Relaxed structures from a DFT study of an adlayer of EtCp on Al/Ni-terminated NiAl(110)

They can include metastable forms and reference structures, such as a clean host or a free molecule. Learned potentials proposed many of the starting structures, and made any amorphous part.

A slab (Al56C7H9Ni56), relaxed in rev-vdW-DF2 with the first 56 atoms held:
128
Lattice="14.112 0 0 -4.704 11.6418 0 0 0 25" pbc="T T F"
Ni 0 0 6
Ni 7.056 0 6
Al 4.704 0.832 6
Al 11.76 0.832 6
Ni 2.352 1.663 6
Ni 9.408 1.663 6
Al 0 2.495 6
Al 7.056 2.495 6
Ni 4.704 3.326 6
Ni 11.76 3.326 6
Al 2.352 4.158 6
Al 9.408 4.158 6
Ni 0 4.989 6
Ni 7.056 4.989 6
Al -2.352 5.821 6
Al 4.704 5.821 6
Ni 2.352 6.652 6
Ni 9.408 6.652 6
Al 0 7.484 6
Al 7.056 7.484 6
Ni -2.352 8.316 6
Ni 4.704 8.316 6
Al 2.352 9.147 6
Al 9.408 9.147 6
Ni 0 9.979 6
Ni 7.056 9.979 6
Al -2.352 10.81 6
Al 4.704 10.81 6
Ni 3.528 0 8.037
Ni 10.584 0 8.037
Al 1.176 0.832 8.037
Al 8.232 0.832 8.037
Ni 5.88 1.663 8.037
Ni 12.936 1.663 8.037
Al 3.528 2.495 8.037
Al 10.584 2.495 8.037
Ni 1.176 3.326 8.037
Ni 8.232 3.326 8.037
Al -1.176 4.158 8.037
Al 5.88 4.158 8.037
Ni 3.528 4.989 8.037
Ni 10.584 4.989 8.037
Al 1.176 5.821 8.037
Al 8.232 5.821 8.037
Ni -1.176 6.652 8.037
Ni 5.88 6.652 8.037
Al 3.528 7.484 8.037
Al 10.584 7.484 8.037
Ni 1.176 8.316 8.037
Ni 8.232 8.316 8.037
Al -1.176 9.147 8.037
Al 5.88 9.147 8.037
Ni -3.528 9.979 8.037
Ni 3.528 9.979 8.037
Al 1.176 10.81 8.037
Al 8.232 10.81 8.037
Ni 9.407 1.682 10.027
Ni 11.754 3.328 10.045
Ni -0.007 4.976 10.046
Ni 7.067 4.996 10.028
Ni 2.349 6.651 10.038
Ni 9.407 6.656 10.044
Ni -2.367 8.311 10.025
Ni 4.711 8.333 10.035
Ni 7.061 9.989 10.043
Al 4.71 10.826 10.049
Ni 9.399 11.635 10.036
Ni 7.035 0.011 10.093
Al 4.712 0.835 10.126
Al 11.756 0.838 10.067
Ni 2.364 1.642 10.066
Al -0.007 2.489 10.063
Al 7.041 2.493 10.113
Ni 4.718 3.319 10.07
Al 2.345 4.167 10.06
Al 9.413 4.169 10.063
Al 4.712 5.836 10.059
Al 11.756 5.821 10.072
Al -0.012 7.474 10.055
Al 7.059 7.491 10.068
Al 2.35 9.142 10.058
Al 9.4 9.144 10.063
Ni -0.009 9.996 10.086
Al -2.354 10.808 10.09
Ni 10.588 0.01 11.99
Ni 12.912 1.669 11.995
Ni 1.155 3.324 11.989
Ni 8.266 3.375 11.99
Ni 3.536 5.028 11.977
Ni 10.583 4.997 12.002
Ni -1.181 6.634 11.999
Ni 5.885 6.695 11.995
Ni 1.159 8.277 11.971
Ni 8.228 8.325 11.999
Ni -3.573 9.957 11.991
Ni 3.554 9.989 11.956
Al 8.266 0.861 12.117
Al 3.484 2.576 12.099
Al 5.902 4.236 12.137
Al -1.214 9.101 12.126
Ni -1.199 11.635 12.108
Al 1.123 0.834 12.15
Ni 5.856 1.704 12.207
Al 10.579 2.503 12.211
Al -1.186 4.154 12.202
Al 1.176 5.808 12.198
Al 8.234 5.844 12.206
Al 3.524 7.506 12.182
Al 10.578 7.481 12.206
Al 5.886 9.165 12.197
Al 1.212 10.722 12.202
Al 8.221 10.817 12.211
C 4.558 1.495 14.055
C 3.93 0.171 14.156
C 5.965 1.351 14.342
H 4.009 2.4 14.355
H 3.557 11.085 14.493
H 2.925 0.058 14.568
C 0.29 10.913 14.565
H 6.608 2.17 14.664
C 1.492 11.614 14.724
H 0.138 9.867 14.83
H 2.379 8.953 15.124
C 2.776 11.089 15.284
C 2.683 9.689 15.885
H 7.842 0.171 16.036
H 3.66 9.375 16.277
H 1.955 9.653 16.709

A slab (Al56C7H9Ni56), relaxed in rev-vdW-DF2 with the first 56 atoms held:
128
Lattice="14.112 0 0 -4.704 11.6418 0 0 0 25" pbc="T T F"
Ni 0 0 6
Ni 7.056 0 6
Al 4.704 0.832 6
Al 11.76 0.832 6
Ni 2.352 1.663 6
Ni 9.408 1.663 6
Al 0 2.495 6
Al 7.056 2.495 6
Ni 4.704 3.326 6
Ni 11.76 3.326 6
Al 2.352 4.158 6
Al 9.408 4.158 6
Ni 0 4.989 6
Ni 7.056 4.989 6
Al -2.352 5.821 6
Al 4.704 5.821 6
Ni 2.352 6.652 6
Ni 9.408 6.652 6
Al 0 7.484 6
Al 7.056 7.484 6
Ni -2.352 8.316 6
Ni 4.704 8.316 6
Al 2.352 9.147 6
Al 9.408 9.147 6
Ni 0 9.979 6
Ni 7.056 9.979 6
Al -2.352 10.81 6
Al 4.704 10.81 6
Ni 3.528 0 8.037
Ni 10.584 0 8.037
Al 1.176 0.832 8.037
Al 8.232 0.832 8.037
Ni 5.88 1.663 8.037
Ni 12.936 1.663 8.037
Al 3.528 2.495 8.037
Al 10.584 2.495 8.037
Ni 1.176 3.326 8.037
Ni 8.232 3.326 8.037
Al -1.176 4.158 8.037
Al 5.88 4.158 8.037
Ni 3.528 4.989 8.037
Ni 10.584 4.989 8.037
Al 1.176 5.821 8.037
Al 8.232 5.821 8.037
Ni -1.176 6.652 8.037
Ni 5.88 6.652 8.037
Al 3.528 7.484 8.037
Al 10.584 7.484 8.037
Ni 1.176 8.316 8.037
Ni 8.232 8.316 8.037
Al -1.176 9.147 8.037
Al 5.88 9.147 8.037
Ni -3.528 9.979 8.037
Ni 3.528 9.979 8.037
Al 1.176 10.81 8.037
Al 8.232 10.81 8.037
Ni 7.059 0.011 10.045
Al 4.713 0.849 10.045
Ni 9.388 1.651 10.023
Ni 4.712 3.347 10.02
Ni 7.051 4.99 10.044
Ni 9.399 6.642 10.044
Ni 2.37 6.669 10.022
Ni -2.357 8.309 10.035
Ni 4.701 8.319 10.043
Al 9.391 9.137 10.047
Ni 0.011 9.995 10.035
Ni 7.035 9.972 10.018
Ni -0.001 0.022 10.106
Al 11.758 0.83 10.095
Ni 2.327 1.677 10.105
Al 7.051 2.5 10.066
Ni 11.759 3.306 10.072
Al 2.351 4.164 10.094
Al 9.394 4.154 10.059
Ni 0.018 4.983 10.073
Al 4.714 5.834 10.058
Al 11.754 5.827 10.056
Al 0.006 7.501 10.06
Al 7.05 7.482 10.07
Al 2.356 9.158 10.068
Al -2.349 10.805 10.066
Al 4.692 10.805 10.057
Al -0.003 2.495 10.165
Ni 3.585 0.011 11.953
Ni 5.889 1.671 11.992
Ni 8.196 3.336 11.994
Ni 3.575 5.047 11.986
Ni 10.562 4.993 11.974
Ni -1.174 6.677 11.974
Ni 5.877 6.659 12.002
Ni 8.221 8.295 11.996
Ni 1.185 8.359 11.995
Ni -3.559 9.922 11.955
Ni 3.527 9.988 12.001
Ni 5.815 11.61 11.986
Al 3.584 2.522 12.114
Al 10.487 2.493 12.128
Al -1.211 4.209 12.109
Al 1.207 5.914 12.123
Al 8.188 10.76 12.11
Al 1.232 0.748 12.19
Al 8.214 0.837 12.216
Ni 12.807 1.663 12.169
Ni 1.219 3.444 12.167
Al 5.876 4.169 12.214
Al 8.222 5.818 12.201
Al 3.533 7.511 12.21
Al 10.583 7.468 12.195
Al 5.874 9.142 12.208
Al -1.183 9.162 12.174
Al 1.186 10.825 12.205
C -1.035 2.68 14.077
C 0.179 3.533 14.075
C 0.866 1.263 14.241
C 13.512 1.316 14.161
C 1.315 2.66 14.159
H 12.134 3.027 14.504
H 0.174 4.538 14.501
H 12.884 0.524 14.575
H 2.272 2.982 14.574
H 2.639 0.27 14.949
H -3.503 10.9 14.947
C 1.558 0.278 15.17
C 1.321 0.611 16.649
H 0.249 0.589 16.896
H 1.703 1.612 16.898
H -2.873 11.525 17.296

A slab (Al56C7H9Ni56), relaxed in rev-vdW-DF2 with the first 56 atoms held:
128
Lattice="14.112 0 0 -4.704 11.6418 0 0 0 25" pbc="T T F"
Ni 0 0 6
Ni 7.056 0 6
Al 4.704 0.832 6
Al 11.76 0.832 6
Ni 2.352 1.663 6
Ni 9.408 1.663 6
Al 0 2.495 6
Al 7.056 2.495 6
Ni 4.704 3.326 6
Ni 11.76 3.326 6
Al 2.352 4.158 6
Al 9.408 4.158 6
Ni 0 4.989 6
Ni 7.056 4.989 6
Al -2.352 5.821 6
Al 4.704 5.821 6
Ni 2.352 6.652 6
Ni 9.408 6.652 6
Al 0 7.484 6
Al 7.056 7.484 6
Ni -2.352 8.316 6
Ni 4.704 8.316 6
Al 2.352 9.147 6
Al 9.408 9.147 6
Ni 0 9.979 6
Ni 7.056 9.979 6
Al -2.352 10.81 6
Al 4.704 10.81 6
Ni 3.528 0 8.037
Ni 10.584 0 8.037
Al 1.176 0.832 8.037
Al 8.232 0.832 8.037
Ni 5.88 1.663 8.037
Ni 12.936 1.663 8.037
Al 3.528 2.495 8.037
Al 10.584 2.495 8.037
Ni 1.176 3.326 8.037
Ni 8.232 3.326 8.037
Al -1.176 4.158 8.037
Al 5.88 4.158 8.037
Ni 3.528 4.989 8.037
Ni 10.584 4.989 8.037
Al 1.176 5.821 8.037
Al 8.232 5.821 8.037
Ni -1.176 6.652 8.037
Ni 5.88 6.652 8.037
Al 3.528 7.484 8.037
Al 10.584 7.484 8.037
Ni 1.176 8.316 8.037
Ni 8.232 8.316 8.037
Al -1.176 9.147 8.037
Al 5.88 9.147 8.037
Ni -3.528 9.979 8.037
Ni 3.528 9.979 8.037
Al 1.176 10.81 8.037
Al 8.232 10.81 8.037
Ni 9.415 1.685 10.02
Ni 11.755 3.328 10.044
Ni -0.009 4.98 10.044
Ni 7.074 5.009 10.02
Ni 2.347 6.647 10.034
Ni 9.404 6.657 10.042
Al -0.017 7.475 10.046
Ni -2.374 8.31 10.016
Ni 4.715 8.334 10.035
Ni 7.057 9.992 10.045
Al 4.71 10.829 10.045
Ni 9.388 11.631 10.023
Ni 7.023 0.013 10.115
Al 11.754 0.838 10.066
Ni 2.349 1.644 10.072
Al -0.016 2.491 10.059
Al 7.056 2.502 10.089
Ni 4.722 3.321 10.073
Al 2.346 4.164 10.056
Al 9.418 4.172 10.057
Al 4.71 5.84 10.06
Al 11.753 5.819 10.068
Al 7.059 7.497 10.068
Al 2.356 9.141 10.067
Al 9.394 9.143 10.055
Ni 0.003 10.004 10.105
Al -2.353 10.812 10.098
Al 4.696 0.831 10.173
Ni 10.591 0.01 11.992
Ni 12.898 1.675 11.995
Ni 1.154 3.331 11.974
Ni 8.28 3.388 11.983
Ni 3.528 5.016 11.972
Ni 10.58 4.997 12.001
Ni -1.189 6.632 11.993
Ni 5.888 6.702 11.995
Ni 1.145 8.258 11.956
Ni 8.231 8.329 12.001
Ni -3.597 9.946 11.983
Ni 3.583 9.993 11.956
Al 1.075 0.831 12.131
Al 8.285 0.862 12.113
Al 3.492 2.544 12.108
Al 5.912 4.261 12.118
Al -1.219 9.099 12.098
Ni 5.922 1.8 12.156
Al 10.578 2.507 12.213
Al -1.186 4.156 12.201
Al 1.173 5.806 12.195
Al 8.237 5.851 12.21
Al 3.52 7.501 12.175
Al 10.577 7.479 12.203
Al 5.889 9.166 12.206
Al 1.23 10.716 12.204
Al 8.212 10.818 12.216
Ni -1.323 11.637 12.195
C 3.66 1.036 14.083
C 6.013 1.035 14.15
C 4.872 1.898 14.056
C -0.625 11.311 14.232
C 0.846 11.288 14.221
H 2.725 1.395 14.521
H 4.863 2.904 14.481
H 6.968 1.36 14.564
H -1.09 9.27 14.76
H -2.483 10.358 14.76
H 1.39 10.55 14.817
C -1.415 10.295 15.024
C -1.226 10.502 16.535
H -0.17 10.407 16.825
H -1.574 11.501 16.839
H -1.804 9.754 17.096

A slab (Al56C7H9Ni56), relaxed in rev-vdW-DF2 with the first 56 atoms held:
128
Lattice="14.112 0 0 -4.704 11.6418 0 0 0 25" pbc="T T F"
Ni 0 0 6
Ni 7.056 0 6
Al 4.704 0.832 6
Al 11.76 0.832 6
Ni 2.352 1.663 6
Ni 9.408 1.663 6
Al 0 2.495 6
Al 7.056 2.495 6
Ni 4.704 3.326 6
Ni 11.76 3.326 6
Al 2.352 4.158 6
Al 9.408 4.158 6
Ni 0 4.989 6
Ni 7.056 4.989 6
Al -2.352 5.821 6
Al 4.704 5.821 6
Ni 2.352 6.652 6
Ni 9.408 6.652 6
Al 0 7.484 6
Al 7.056 7.484 6
Ni -2.352 8.316 6
Ni 4.704 8.316 6
Al 2.352 9.147 6
Al 9.408 9.147 6
Ni 0 9.979 6
Ni 7.056 9.979 6
Al -2.352 10.81 6
Al 4.704 10.81 6
Ni 3.528 0 8.037
Ni 10.584 0 8.037
Al 1.176 0.832 8.037
Al 8.232 0.832 8.037
Ni 5.88 1.663 8.037
Ni 12.936 1.663 8.037
Al 3.528 2.495 8.037
Al 10.584 2.495 8.037
Ni 1.176 3.326 8.037
Ni 8.232 3.326 8.037
Al -1.176 4.158 8.037
Al 5.88 4.158 8.037
Ni 3.528 4.989 8.037
Ni 10.584 4.989 8.037
Al 1.176 5.821 8.037
Al 8.232 5.821 8.037
Ni -1.176 6.652 8.037
Ni 5.88 6.652 8.037
Al 3.528 7.484 8.037
Al 10.584 7.484 8.037
Ni 1.176 8.316 8.037
Ni 8.232 8.316 8.037
Al -1.176 9.147 8.037
Al 5.88 9.147 8.037
Ni -3.528 9.979 8.037
Ni 3.528 9.979 8.037
Al 1.176 10.81 8.037
Al 8.232 10.81 8.037
Ni 7.067 0.018 10.035
Ni 9.41 1.676 10.045
Al 7.062 2.513 10.045
Ni 11.74 3.316 10.023
Ni 7.063 5.011 10.02
Ni 9.403 6.654 10.044
Ni -2.361 8.306 10.044
Ni 4.722 8.335 10.02
Ni -0.005 9.973 10.034
Ni 7.052 9.983 10.042
Al -2.369 10.801 10.046
Ni 9.386 11.636 10.015
Al 4.708 0.825 10.067
Al 11.746 0.827 10.055
Ni 2.355 1.688 10.105
Al -0.001 2.496 10.098
Ni 4.671 3.339 10.114
Al 9.402 4.164 10.066
Ni -0.003 4.97 10.072
Al 4.704 5.828 10.09
Al 11.745 5.817 10.059
Ni 2.37 6.647 10.073
Al -0.006 7.49 10.056
Al 7.066 7.498 10.057
Al 9.402 9.145 10.068
Al 2.358 9.166 10.059
Al 4.707 10.823 10.068
Al 2.344 4.157 10.173
Ni 10.583 0.013 12.001
Ni 12.867 1.63 11.983
Ni 5.934 1.677 11.956
Ni 8.239 3.336 11.992
Ni 10.547 5.001 11.995
Ni -1.198 6.657 11.974
Ni 5.927 6.714 11.983
Ni 1.176 8.342 11.972
Ni 8.228 8.323 12.001
Ni -3.541 9.958 11.992
Ni 3.535 10.028 11.995
Ni -1.207 11.584 11.956
Al 1.133 0.782 12.097
Al -1.276 4.157 12.131
Al 5.932 4.188 12.113
Al 1.14 5.87 12.108
Al 3.56 7.588 12.118
Al 8.241 0.85 12.206
Al 3.582 2.401 12.204
Al 10.564 2.502 12.216
Ni 1.03 3.319 12.194
Ni 3.568 5.127 12.157
Al 8.226 5.833 12.213
Al 10.574 7.482 12.201
Al -1.179 9.132 12.195
Al 5.885 9.177 12.21
Al 1.168 10.828 12.175
Al 8.225 10.804 12.203
C 1.306 4.355 14.086
C 3.66 4.364 14.15
C 2.514 5.223 14.056
C 1.731 2.991 14.234
C 3.202 2.974 14.222
H 0.369 4.711 14.522
H 2.501 6.228 14.482
H 4.613 4.694 14.565
H 1.275 0.946 14.754
H -0.123 2.029 14.761
H 3.75 2.237 14.817
C 0.946 1.969 15.022
C 1.136 2.171 16.534
H 2.193 2.078 16.822
H 0.786 3.167 16.843
H 0.563 1.419 17.093

A slab (Al56C7H9Ni56), relaxed in rev-vdW-DF2 with the first 56 atoms held:
128
Lattice="14.112 0 0 -4.704 11.6418 0 0 0 25" pbc="T T F"
Ni 0 0 6
Ni 7.056 0 6
Al 4.704 0.832 6
Al 11.76 0.832 6
Ni 2.352 1.663 6
Ni 9.408 1.663 6
Al 0 2.495 6
Al 7.056 2.495 6
Ni 4.704 3.326 6
Ni 11.76 3.326 6
Al 2.352 4.158 6
Al 9.408 4.158 6
Ni 0 4.989 6
Ni 7.056 4.989 6
Al -2.352 5.821 6
Al 4.704 5.821 6
Ni 2.352 6.652 6
Ni 9.408 6.652 6
Al 0 7.484 6
Al 7.056 7.484 6
Ni -2.352 8.316 6
Ni 4.704 8.316 6
Al 2.352 9.147 6
Al 9.408 9.147 6
Ni 0 9.979 6
Ni 7.056 9.979 6
Al -2.352 10.81 6
Al 4.704 10.81 6
Ni 3.528 0 8.037
Ni 10.584 0 8.037
Al 1.176 0.832 8.037
Al 8.232 0.832 8.037
Ni 5.88 1.663 8.037
Ni 12.936 1.663 8.037
Al 3.528 2.495 8.037
Al 10.584 2.495 8.037
Ni 1.176 3.326 8.037
Ni 8.232 3.326 8.037
Al -1.176 4.158 8.037
Al 5.88 4.158 8.037
Ni 3.528 4.989 8.037
Ni 10.584 4.989 8.037
Al 1.176 5.821 8.037
Al 8.232 5.821 8.037
Ni -1.176 6.652 8.037
Ni 5.88 6.652 8.037
Al 3.528 7.484 8.037
Al 10.584 7.484 8.037
Ni 1.176 8.316 8.037
Ni 8.232 8.316 8.037
Al -1.176 9.147 8.037
Al 5.88 9.147 8.037
Ni -3.528 9.979 8.037
Ni 3.528 9.979 8.037
Al 1.176 10.81 8.037
Al 8.232 10.81 8.037
Ni 2.359 1.684 10.021
Ni 4.699 3.327 10.044
Ni 0.019 5.007 10.02
Ni 7.047 4.978 10.041
Ni 9.404 6.647 10.033
Ni 2.349 6.657 10.043
Al 7.04 7.475 10.049
Ni -2.341 8.334 10.033
Ni 4.681 8.308 10.015
Ni 0.003 9.991 10.045
Al -2.344 10.828 10.045
Ni 2.333 11.629 10.024
Ni 14.084 0.013 10.107
Al 4.699 0.837 10.066
Ni 9.408 1.641 10.073
Al 0 2.501 10.091
Al 7.042 2.49 10.058
Ni 11.78 3.318 10.075
Al 2.362 4.171 10.058
Al 9.403 4.163 10.055
Al -2.345 5.838 10.059
Al 4.698 5.818 10.068
Al 0.004 7.496 10.067
Al 2.339 9.142 10.057
Al 9.41 9.142 10.068
Ni 7.057 10.004 10.115
Al 4.702 10.808 10.095
Al 11.756 0.83 10.165
Ni 3.535 0.009 11.993
Ni 5.845 1.673 11.995
Ni 8.21 3.327 11.973
Ni 1.224 3.385 11.984
Ni 3.526 4.996 12.001
Ni 10.585 5.018 11.971
Ni 5.867 6.63 11.993
Ni -1.165 6.698 11.995
Ni 1.174 8.326 12.001
Ni 8.202 8.26 11.963
Ni 3.46 9.946 11.987
Ni -3.47 9.99 11.954
Al 8.137 0.828 12.129
Al 1.228 0.86 12.114
Al 10.548 2.548 12.107
Al -1.143 4.256 12.119
Al 5.827 9.096 12.104
Ni 12.971 1.787 12.16
Al 3.524 2.506 12.214
Al 5.871 4.155 12.201
Al 1.183 5.848 12.21
Al 8.229 5.801 12.185
Al 3.522 7.478 12.21
Al 10.584 7.5 12.166
Al -1.166 9.163 12.207
Al 8.292 10.728 12.209
Al 1.156 10.816 12.217
Ni 5.756 11.634 12.175
C 10.717 1.009 14.077
C 13.07 1.032 14.131
C 11.915 1.885 14.053
C 6.473 11.297 14.181
C 7.942 11.266 14.255
H 9.769 1.345 14.5
H 11.896 2.887 14.487
H 8.175 8.423 14.469
H -0.1 1.373 14.566
H 5.851 10.5 14.588
H 9.747 10.35 14.977
C 8.681 10.39 15.262
C 8.142 8.975 15.426
H 7.099 8.965 15.779
H 8.746 8.415 16.154
H 8.643 10.907 16.242

A slab (Al56C14H18Ni56), relaxed in rev-vdW-DF2 with the first 56 atoms held:
144
Lattice="14.112 0 0 -4.704 11.6418 0 0 0 25" pbc="T T F"
Ni 0 0 6
Ni 7.056 0 6
Al 4.704 0.832 6
Al 11.76 0.832 6
Ni 2.352 1.663 6
Ni 9.408 1.663 6
Al 0 2.495 6
Al 7.056 2.495 6
Ni 4.704 3.326 6
Ni 11.76 3.326 6
Al 2.352 4.158 6
Al 9.408 4.158 6
Ni 0 4.989 6
Ni 7.056 4.989 6
Al -2.352 5.821 6
Al 4.704 5.821 6
Ni 2.352 6.652 6
Ni 9.408 6.652 6
Al 0 7.484 6
Al 7.056 7.484 6
Ni -2.352 8.316 6
Ni 4.704 8.316 6
Al 2.352 9.147 6
Al 9.408 9.147 6
Ni 0 9.979 6
Ni 7.056 9.979 6
Al -2.352 10.81 6
Al 4.704 10.81 6
Ni 3.528 0 8.037
Ni 10.584 0 8.037
Al 1.176 0.832 8.037
Al 8.232 0.832 8.037
Ni 5.88 1.663 8.037
Ni 12.936 1.663 8.037
Al 3.528 2.495 8.037
Al 10.584 2.495 8.037
Ni 1.176 3.326 8.037
Ni 8.232 3.326 8.037
Al -1.176 4.158 8.037
Al 5.88 4.158 8.037
Ni 3.528 4.989 8.037
Ni 10.584 4.989 8.037
Al 1.176 5.821 8.037
Al 8.232 5.821 8.037
Ni -1.176 6.652 8.037
Ni 5.88 6.652 8.037
Al 3.528 7.484 8.037
Al 10.584 7.484 8.037
Ni 1.176 8.316 8.037
Ni 8.232 8.316 8.037
Al -1.176 9.147 8.037
Al 5.88 9.147 8.037
Ni -3.528 9.979 8.037
Ni 3.528 9.979 8.037
Al 1.176 10.81 8.037
Al 8.232 10.81 8.037
Ni 9.428 1.69 10.02
Al -0.017 2.48 10.049
Ni 11.763 3.324 10.046
Al 9.428 4.177 10.041
Ni -0.013 4.964 10.025
Ni 7.067 5.032 10.043
Ni 9.413 6.668 10.027
Al -0.026 7.463 10.024
Ni -2.378 8.306 10.018
Al 9.402 9.147 10.047
Ni 7.071 9.988 10.03
Al 4.723 10.833 10.027
Ni 9.392 11.626 10.024
Ni 7.03 0.014 10.112
Al 11.76 0.834 10.065
Ni 2.345 1.632 10.069
Al 7.067 2.495 10.071
Ni 4.71 3.329 10.109
Al 2.353 4.157 10.073
Al 4.7 5.832 10.113
Al 11.757 5.816 10.06
Ni 2.365 6.633 10.078
Al 7.047 7.49 10.103
Ni 4.715 8.309 10.089
Al 2.357 9.145 10.056
Ni 0.003 9.987 10.09
Al -2.349 10.807 10.098
Al 4.7 0.821 10.163
Ni 1.112 8.252 11.926
Ni 3.601 10.023 11.932
Ni 10.601 0.018 11.997
Ni 12.903 1.669 12
Ni 1.125 3.292 11.969
Ni 8.312 3.383 11.968
Al 5.979 4.193 12.047
Ni 10.611 4.986 11.997
Ni -1.201 6.631 11.986
Ni 8.276 8.344 11.991
Ni -3.587 9.949 11.987
Al 1.068 0.815 12.14
Al 8.296 0.867 12.109
Al 3.48 2.482 12.085
Ni 3.505 4.952 12.118
Al 1.126 5.785 12.11
Al 8.312 5.85 12.143
Al -1.224 9.099 12.097
Al 5.917 9.193 12.129
Ni 5.946 1.781 12.151
Al 10.592 2.503 12.215
Al -1.179 4.15 12.209
Ni 5.887 6.659 12.16
Al 10.589 7.478 12.213
Al 3.461 7.572 12.193
Al 1.235 10.702 12.184
Al 8.216 10.815 12.223
Ni -1.332 11.633 12.207
C 4.961 1.881 14.049
C 5.321 5.508 14.031
C 6.056 0.964 14.135
C 3.706 1.079 14.065
C 3.897 5.18 14.214
C 5.472 6.933 14.232
C 0.828 11.24 14.202
C -0.644 11.328 14.212
H 6.113 4.819 14.358
H 7.029 1.24 14.543
H 2.793 1.471 14.523
H 5.009 2.867 14.507
H 3.569 4.219 14.612
H 1.164 5.844 14.611
C 4.163 7.446 14.596
H 6.4 7.399 14.561
H 1.18 8.347 14.642
C 3.244 6.386 14.657
H -1.228 9.326 14.773
H -2.543 10.498 14.794
H 1.336 10.491 14.815
H 3.973 8.47 14.916
C -1.476 10.371 15.036
C 1.874 6.398 15.261
C 1.303 7.772 15.576
H 0.314 7.681 16.048
H 1.928 5.786 16.181
H 1.957 8.337 16.258
C -1.241 10.579 16.54
H -0.185 10.426 16.808
H -1.522 11.599 16.843
H -1.847 9.871 17.124

A slab (Al56C14H18Ni56), relaxed in rev-vdW-DF2 with the first 56 atoms held:
144
Lattice="14.112 0 0 -4.704 11.6418 0 0 0 25" pbc="T T F"
Ni 0 0 6
Ni 7.056 0 6
Al 4.704 0.832 6
Al 11.76 0.832 6
Ni 2.352 1.663 6
Ni 9.408 1.663 6
Al 0 2.495 6
Al 7.056 2.495 6
Ni 4.704 3.326 6
Ni 11.76 3.326 6
Al 2.352 4.158 6
Al 9.408 4.158 6
Ni 0 4.989 6
Ni 7.056 4.989 6
Al -2.352 5.821 6
Al 4.704 5.821 6
Ni 2.352 6.652 6
Ni 9.408 6.652 6
Al 0 7.484 6
Al 7.056 7.484 6
Ni -2.352 8.316 6
Ni 4.704 8.316 6
Al 2.352 9.147 6
Al 9.408 9.147 6
Ni 0 9.979 6
Ni 7.056 9.979 6
Al -2.352 10.81 6
Al 4.704 10.81 6
Ni 3.528 0 8.037
Ni 10.584 0 8.037
Al 1.176 0.832 8.037
Al 8.232 0.832 8.037
Ni 5.88 1.663 8.037
Ni 12.936 1.663 8.037
Al 3.528 2.495 8.037
Al 10.584 2.495 8.037
Ni 1.176 3.326 8.037
Ni 8.232 3.326 8.037
Al -1.176 4.158 8.037
Al 5.88 4.158 8.037
Ni 3.528 4.989 8.037
Ni 10.584 4.989 8.037
Al 1.176 5.821 8.037
Al 8.232 5.821 8.037
Ni -1.176 6.652 8.037
Ni 5.88 6.652 8.037
Al 3.528 7.484 8.037
Al 10.584 7.484 8.037
Ni 1.176 8.316 8.037
Ni 8.232 8.316 8.037
Al -1.176 9.147 8.037
Al 5.88 9.147 8.037
Ni -3.528 9.979 8.037
Ni 3.528 9.979 8.037
Al 1.176 10.81 8.037
Al 8.232 10.81 8.037
Ni 0.007 0.02 10.039
Al 11.762 0.832 10.032
Ni 2.341 1.662 10.027
Al 0.001 2.495 10.048
Ni 11.746 3.356 10.049
Al 2.352 4.158 10.046
Ni 7.069 4.96 10.049
Al 4.703 5.821 10.048
Ni 2.362 6.654 10.027
Al 7.053 7.484 10.032
Ni 4.697 8.296 10.039
Al 2.349 9.143 10.031
Ni 0 9.979 9.99
Ni 7.056 9.979 10.027
Al -2.35 10.815 10.031
Ni 7.065 0.02 10.1
Al 4.711 0.837 10.095
Ni 9.357 1.66 10.091
Ni 4.706 3.305 10.068
Al 9.408 4.158 10.102
Ni -0.003 5.011 10.068
Ni 9.459 6.656 10.091
Al -0.007 7.479 10.095
Ni -2.361 8.296 10.101
Al 9.407 9.166 10.059
Al 4.705 10.792 10.059
Al 7.041 2.481 10.154
Al -2.337 5.835 10.153
Ni 12.942 1.644 11.971
Ni 1.163 3.331 11.975
Ni 3.54 4.985 11.974
Ni 5.873 6.672 11.971
Ni 1.231 8.326 11.978
Ni 8.183 8.345 11.951
Ni 3.505 9.914 11.96
Ni -3.505 10.044 11.96
Ni -1.232 11.633 11.978
Ni 5.929 11.612 11.951
Al 10.613 2.427 12.06
Al 3.446 2.498 12.133
Ni 8.228 3.389 12.149
Al -1.143 4.112 12.101
Al 5.847 4.204 12.1
Ni 10.589 4.927 12.149
Al 1.257 5.819 12.133
Al 8.203 5.889 12.059
Al -1.143 9.189 12.093
Al 1.143 10.769 12.093
Al 8.287 0.714 12.208
Al 1.161 0.853 12.216
Ni 5.756 1.657 12.202
Ni -1.054 6.66 12.202
Al 3.543 7.463 12.216
Al 10.529 7.602 12.208
Al 5.864 9.149 12.186
Al 8.247 10.808 12.185
C 8.381 2.637 14.148
C 6.029 2.659 14.112
C 7.245 3.511 14.068
C 11.574 4.806 14.068
C -1.325 5.661 14.114
C 10.435 5.678 14.147
C 7.906 1.253 14.239
C 10.906 7.063 14.24
C 6.437 1.291 14.259
C -1.737 7.028 14.26
H 5.093 3.03 14.534
H 11.582 3.797 14.486
H 7.239 4.521 14.486
H -0.387 5.293 14.536
H 9.346 2.946 14.552
H 9.471 5.366 14.552
H -1.253 9.073 14.749
H 4.568 0.351 14.762
H 8.452 0.509 14.825
H 10.358 7.805 14.825
H 0.131 7.972 14.764
H 1.247 10.891 14.753
C 5.634 0.273 15.032
C -0.936 8.05 15.032
C 5.815 0.453 16.547
C -1.12 7.875 16.547
H 6.868 0.343 16.842
H -2.174 7.987 16.84
H 5.476 1.45 16.866
H -0.781 6.879 16.87
H -0.533 8.629 17.093
H 0.523 11.344 17.095
